Relaxed structures from a DFT study of HCO adsorbed on Co/Si-terminated CoSi2(110)

They can include metastable forms and reference structures, such as a clean host or a free molecule. Learned potentials proposed many of the starting structures, and made any amorphous part.

A slab (CCo30HOSi60), relaxed in rev-vdW-DF2 with the first 54 atoms held:
93
Lattice="11.3475 0 0 -3.7825 10.6985 0 0 0 22.5" pbc="T T F"
Co 0 0 6
Si 6.935 0.446 6
Si 9.456 1.337 6
Co 5.043 1.783 6
Si 0.63 2.229 6
Si 3.152 3.12 6
Co -1.261 3.566 6
Si 5.674 4.012 6
Si 8.195 4.904 6
Co 3.783 5.349 6
Si -0.63 5.795 6
Si 1.891 6.687 6
Co -2.522 7.132 6
Si 4.413 7.578 6
Si 6.935 8.47 6
Co 2.522 8.915 6
Si -1.891 9.361 6
Si 0.63 10.253 6
Si 1.261 0.446 7.891
Co 8.195 0.892 7.891
Si 3.783 1.337 7.891
Si 6.304 2.229 7.891
Co 1.891 2.675 7.891
Si 8.826 3.12 7.891
Si 0 4.012 7.891
Co 6.935 4.458 7.891
Si 2.522 4.904 7.891
Si 5.043 5.795 7.891
Co 0.63 6.241 7.891
Si 7.565 6.687 7.891
Si -1.261 7.578 7.891
Co 5.674 8.024 7.891
Si 1.261 8.47 7.891
Si 3.782 9.361 7.891
Co -0.63 9.807 7.891
Si 6.304 10.253 7.891
Co 0 0 9.783
Si 6.935 0.446 9.783
Si 9.456 1.337 9.783
Co 5.043 1.783 9.783
Si 0.63 2.229 9.783
Si 3.152 3.12 9.783
Co -1.261 3.566 9.783
Si 5.674 4.012 9.783
Si 8.195 4.904 9.783
Co 3.783 5.349 9.783
Si -0.63 5.795 9.783
Si 1.891 6.687 9.783
Co -2.522 7.132 9.783
Si 4.413 7.578 9.783
Si 6.935 8.47 9.783
Co 2.522 8.915 9.783
Si -1.891 9.361 9.783
Si 0.63 10.253 9.783
Co 8.195 0.882 11.611
Co 6.955 4.486 11.636
Co 5.645 8.027 11.607
Co -0.625 9.802 11.606
Si 1.252 0.422 11.692
Si 3.816 1.324 11.708
Si 6.308 2.243 11.69
Co 1.901 2.653 11.675
Si 8.804 3.112 11.652
Si 0.005 3.978 11.669
Si 2.521 4.893 11.682
Si 5.039 5.795 11.694
Si 7.554 6.722 11.704
Si -1.302 7.601 11.733
Si 1.266 8.495 11.701
Si 3.767 9.362 11.698
Si 6.314 10.247 11.695
Co 0.593 6.24 11.773
Si 2.032 6.743 13.444
Si 7.008 0.482 13.542
Si 9.454 1.281 13.546
Si 0.541 2.2 13.506
Si 3.213 3.133 13.492
Co 10.018 3.53 13.492
Si -0.736 5.709 13.531
Co 5.086 1.775 13.57
Si 5.742 4.017 13.564
Si 8.152 4.97 13.602
Co 3.81 5.346 13.555
Si 4.447 7.615 13.577
Si 6.786 8.448 13.564
Co 2.53 8.964 13.57
Si -1.778 9.474 13.572
Si 0.579 10.241 13.586
Co 7.579 10.63 13.577
Co 8.769 7.283 13.678
O -0.488 6.388 15.18
C -1.54 7.182 15.179
H -1.685 7.699 16.146

A slab (CCo30HOSi60), relaxed in rev-vdW-DF2 with the first 54 atoms held:
93
Lattice="11.3475 0 0 -3.7825 10.6985 0 0 0 22.5" pbc="T T F"
Co 0 0 6
Si 6.935 0.446 6
Si 9.456 1.337 6
Co 5.043 1.783 6
Si 0.63 2.229 6
Si 3.152 3.12 6
Co -1.261 3.566 6
Si 5.674 4.012 6
Si 8.195 4.904 6
Co 3.783 5.349 6
Si -0.63 5.795 6
Si 1.891 6.687 6
Co -2.522 7.132 6
Si 4.413 7.578 6
Si 6.935 8.47 6
Co 2.522 8.915 6
Si -1.891 9.361 6
Si 0.63 10.253 6
Si 1.261 0.446 7.891
Co 8.195 0.892 7.891
Si 3.783 1.337 7.891
Si 6.304 2.229 7.891
Co 1.891 2.675 7.891
Si 8.826 3.12 7.891
Si 0 4.012 7.891
Co 6.935 4.458 7.891
Si 2.522 4.904 7.891
Si 5.043 5.795 7.891
Co 0.63 6.241 7.891
Si 7.565 6.687 7.891
Si -1.261 7.578 7.891
Co 5.674 8.024 7.891
Si 1.261 8.47 7.891
Si 3.782 9.361 7.891
Co -0.63 9.807 7.891
Si 6.304 10.253 7.891
Co 0 0 9.783
Si 6.935 0.446 9.783
Si 9.456 1.337 9.783
Co 5.043 1.783 9.783
Si 0.63 2.229 9.783
Si 3.152 3.12 9.783
Co -1.261 3.566 9.783
Si 5.674 4.012 9.783
Si 8.195 4.904 9.783
Co 3.783 5.349 9.783
Si -0.63 5.795 9.783
Si 1.891 6.687 9.783
Co -2.522 7.132 9.783
Si 4.413 7.578 9.783
Si 6.935 8.47 9.783
Co 2.522 8.915 9.783
Si -1.891 9.361 9.783
Si 0.63 10.253 9.783
Co 8.175 0.888 11.603
Co 1.907 2.67 11.598
Co 6.976 4.457 11.64
Co 5.658 8.038 11.65
Co -0.643 9.825 11.643
Si 1.24 0.46 11.707
Si 3.801 1.353 11.715
Si 6.291 2.234 11.697
Si 8.838 3.1 11.691
Si 0.013 3.976 11.698
Si 2.543 4.889 11.709
Si 5.076 5.794 11.663
Si 7.55 6.688 11.666
Si -1.268 7.6 11.69
Si 1.247 8.479 11.697
Si 3.775 9.365 11.674
Si 6.302 10.28 11.695
Co 0.623 6.23 11.752
Si 3.12 3.116 13.55
Co 10.103 3.392 13.548
Co 3.9 5.308 13.516
Si -0.798 5.703 13.48
Si 2.016 6.712 13.517
Co 8.74 7.162 13.507
Si 6.922 8.545 13.524
Co 2.557 8.969 13.518
Si -1.95 9.382 13.524
Si 0.638 10.258 13.523
Co 11.307 0.096 13.585
Si 6.943 0.494 13.559
Si 9.306 1.253 13.576
Co 5.05 1.814 13.582
Si 0.777 2.278 13.578
Si 5.79 4.005 13.569
Si 8.223 4.843 13.628
Si 4.405 7.564 13.584
C 0.046 5.938 15.102
O 1.28 6.379 15.107
H -0.377 5.752 16.1

A slab (CCo30HOSi60), relaxed in rev-vdW-DF2 with the first 54 atoms held:
93
Lattice="11.3475 0 0 -3.7825 10.6985 0 0 0 22.5" pbc="T T F"
Co 0 0 6
Si 6.935 0.446 6
Si 9.456 1.337 6
Co 5.043 1.783 6
Si 0.63 2.229 6
Si 3.152 3.12 6
Co -1.261 3.566 6
Si 5.674 4.012 6
Si 8.195 4.904 6
Co 3.783 5.349 6
Si -0.63 5.795 6
Si 1.891 6.687 6
Co -2.522 7.132 6
Si 4.413 7.578 6
Si 6.935 8.47 6
Co 2.522 8.915 6
Si -1.891 9.361 6
Si 0.63 10.253 6
Si 1.261 0.446 7.891
Co 8.195 0.892 7.891
Si 3.783 1.337 7.891
Si 6.304 2.229 7.891
Co 1.891 2.675 7.891
Si 8.826 3.12 7.891
Si 0 4.012 7.891
Co 6.935 4.458 7.891
Si 2.522 4.904 7.891
Si 5.043 5.795 7.891
Co 0.63 6.241 7.891
Si 7.565 6.687 7.891
Si -1.261 7.578 7.891
Co 5.674 8.024 7.891
Si 1.261 8.47 7.891
Si 3.782 9.361 7.891
Co -0.63 9.807 7.891
Si 6.304 10.253 7.891
Co 0 0 9.783
Si 6.935 0.446 9.783
Si 9.456 1.337 9.783
Co 5.043 1.783 9.783
Si 0.63 2.229 9.783
Si 3.152 3.12 9.783
Co -1.261 3.566 9.783
Si 5.674 4.012 9.783
Si 8.195 4.904 9.783
Co 3.783 5.349 9.783
Si -0.63 5.795 9.783
Si 1.891 6.687 9.783
Co -2.522 7.132 9.783
Si 4.413 7.578 9.783
Si 6.935 8.47 9.783
Co 2.522 8.915 9.783
Si -1.891 9.361 9.783
Si 0.63 10.253 9.783
Co 1.863 2.664 11.611
Co 6.928 4.469 11.602
Co 0.675 6.229 11.62
Co -0.645 9.814 11.615
Si 1.246 0.444 11.695
Co 8.195 0.913 11.673
Si 3.775 1.35 11.691
Si 6.279 2.241 11.691
Si 8.829 3.151 11.707
Si -0.016 4.02 11.704
Si 2.544 4.872 11.708
Si 5.023 5.759 11.733
Si 7.598 6.667 11.701
Si -1.233 7.561 11.685
Si 1.24 8.461 11.656
Si 3.767 9.393 11.67
Si 6.301 10.257 11.686
Co 5.65 8 11.775
Si 7.102 8.495 13.442
Si 6.847 0.421 13.506
Si 9.505 1.369 13.509
Si 4.281 7.582 13.534
Co 2.45 8.905 13.492
Si 0.596 10.292 13.533
Co 0.018 0.011 13.561
Co 5.001 1.843 13.572
Si 0.637 2.267 13.562
Si 3.014 3.047 13.569
Co -1.271 3.624 13.573
Si 5.822 3.998 13.571
Si 8.118 4.878 13.585
Si -0.478 5.829 13.588
Si 1.899 6.611 13.618
Co -2.442 7.085 13.559
Si -1.836 9.356 13.557
Co 3.834 5.201 13.679
C 4.583 5.93 15.177
O 4.91 7.208 15.176
H 4.79 5.438 16.146

A slab (CCo30HOSi60), relaxed in rev-vdW-DF2 with the first 54 atoms held:
93
Lattice="11.3475 0 0 -3.7825 10.6985 0 0 0 22.5" pbc="T T F"
Co 0 0 6
Si 6.935 0.446 6
Si 9.456 1.337 6
Co 5.043 1.783 6
Si 0.63 2.229 6
Si 3.152 3.12 6
Co -1.261 3.566 6
Si 5.674 4.012 6
Si 8.195 4.904 6
Co 3.783 5.349 6
Si -0.63 5.795 6
Si 1.891 6.687 6
Co -2.522 7.132 6
Si 4.413 7.578 6
Si 6.935 8.47 6
Co 2.522 8.915 6
Si -1.891 9.361 6
Si 0.63 10.253 6
Si 1.261 0.446 7.891
Co 8.195 0.892 7.891
Si 3.783 1.337 7.891
Si 6.304 2.229 7.891
Co 1.891 2.675 7.891
Si 8.826 3.12 7.891
Si 0 4.012 7.891
Co 6.935 4.458 7.891
Si 2.522 4.904 7.891
Si 5.043 5.795 7.891
Co 0.63 6.241 7.891
Si 7.565 6.687 7.891
Si -1.261 7.578 7.891
Co 5.674 8.024 7.891
Si 1.261 8.47 7.891
Si 3.782 9.361 7.891
Co -0.63 9.807 7.891
Si 6.304 10.253 7.891
Co 0 0 9.783
Si 6.935 0.446 9.783
Si 9.456 1.337 9.783
Co 5.043 1.783 9.783
Si 0.63 2.229 9.783
Si 3.152 3.12 9.783
Co -1.261 3.566 9.783
Si 5.674 4.012 9.783
Si 8.195 4.904 9.783
Co 3.783 5.349 9.783
Si -0.63 5.795 9.783
Si 1.891 6.687 9.783
Co -2.522 7.132 9.783
Si 4.413 7.578 9.783
Si 6.935 8.47 9.783
Co 2.522 8.915 9.783
Si -1.891 9.361 9.783
Si 0.63 10.253 9.783
Co 8.21 0.926 11.608
Co 6.925 4.437 11.62
Co 5.67 8.012 11.632
Si 3.84 9.399 11.604
Si 1.245 0.442 11.686
Si 3.773 1.343 11.667
Si 6.29 2.204 11.698
Co 1.876 2.669 11.663
Si 8.839 3.138 11.699
Si -0.014 4.031 11.695
Si 2.524 4.888 11.676
Si 5.034 5.784 11.693
Co 0.66 6.284 11.718
Si 7.552 6.668 11.678
Si -1.288 7.559 11.698
Si 1.334 8.494 11.726
Co -0.627 9.796 11.742
Si 6.305 10.252 11.682
Si -2.053 9.287 13.433
Si 0.579 2.216 13.498
Si 3.2 3.099 13.543
Si 5.642 3.981 13.51
Co 3.761 5.338 13.539
Si -0.691 5.789 13.49
Si 7.016 0.484 13.57
Si 9.401 1.337 13.55
Co 5.031 1.706 13.553
Co 10.065 3.578 13.582
Si 8.111 4.851 13.55
Co 8.754 7.076 13.565
Si 4.465 7.518 13.587
Si 6.86 8.441 13.573
Co 2.741 9.003 13.557
Si 0.661 10.172 13.583
Co 7.523 10.693 13.553
Si 1.871 6.681 13.672
C 1.581 8.154 14.882
O 0.47 9.005 14.876
H 1.987 8.013 15.897

A slab (CCo30HOSi60), relaxed in rev-vdW-DF2 with the first 54 atoms held:
93
Lattice="11.3475 0 0 -3.7825 10.6985 0 0 0 22.5" pbc="T T F"
Co 0 0 6
Si 6.935 0.446 6
Si 9.456 1.337 6
Co 5.043 1.783 6
Si 0.63 2.229 6
Si 3.152 3.12 6
Co -1.261 3.566 6
Si 5.674 4.012 6
Si 8.195 4.904 6
Co 3.783 5.349 6
Si -0.63 5.795 6
Si 1.891 6.687 6
Co -2.522 7.132 6
Si 4.413 7.578 6
Si 6.935 8.47 6
Co 2.522 8.915 6
Si -1.891 9.361 6
Si 0.63 10.253 6
Si 1.261 0.446 7.891
Co 8.195 0.892 7.891
Si 3.783 1.337 7.891
Si 6.304 2.229 7.891
Co 1.891 2.675 7.891
Si 8.826 3.12 7.891
Si 0 4.012 7.891
Co 6.935 4.458 7.891
Si 2.522 4.904 7.891
Si 5.043 5.795 7.891
Co 0.63 6.241 7.891
Si 7.565 6.687 7.891
Si -1.261 7.578 7.891
Co 5.674 8.024 7.891
Si 1.261 8.47 7.891
Si 3.782 9.361 7.891
Co -0.63 9.807 7.891
Si 6.304 10.253 7.891
Co 0 0 9.783
Si 6.935 0.446 9.783
Si 9.456 1.337 9.783
Co 5.043 1.783 9.783
Si 0.63 2.229 9.783
Si 3.152 3.12 9.783
Co -1.261 3.566 9.783
Si 5.674 4.012 9.783
Si 8.195 4.904 9.783
Co 3.783 5.349 9.783
Si -0.63 5.795 9.783
Si 1.891 6.687 9.783
Co -2.522 7.132 9.783
Si 4.413 7.578 9.783
Si 6.935 8.47 9.783
Co 2.522 8.915 9.783
Si -1.891 9.361 9.783
Si 0.63 10.253 9.783
Co 8.191 0.901 11.637
Co 6.919 4.455 11.622
Co 5.698 8.019 11.607
Si 3.845 9.376 11.602
Si 1.268 0.427 11.693
Si 3.777 1.347 11.676
Si 6.29 2.226 11.691
Co 1.878 2.672 11.656
Si 8.815 3.126 11.685
Si -0.019 3.998 11.688
Si 2.522 4.889 11.67
Si 5.024 5.806 11.697
Co 0.628 6.244 11.741
Si 7.565 6.674 11.688
Si -1.291 7.579 11.697
Si 1.332 8.487 11.724
Co -0.58 9.788 11.716
Si 6.32 10.259 11.69
Si -0.794 5.748 13.433
Si 9.418 1.306 13.54
Co 5.023 1.767 13.541
Si 0.593 2.222 13.504
Si 3.171 3.155 13.547
Si 5.629 4.008 13.509
Si -1.941 9.328 13.499
Si 6.943 0.516 13.58
Co 10.043 3.544 13.567
Si 8.107 4.872 13.566
Co 3.732 5.395 13.551
Si 1.869 6.761 13.584
Co 8.754 7.12 13.571
Si 4.495 7.594 13.574
Si 6.864 8.46 13.554
Co 2.743 8.977 13.554
Co 7.557 10.69 13.565
Si 0.607 10.231 13.674
O 0.971 7.535 14.874
C 1.314 8.893 14.878
H 1.541 9.258 15.893
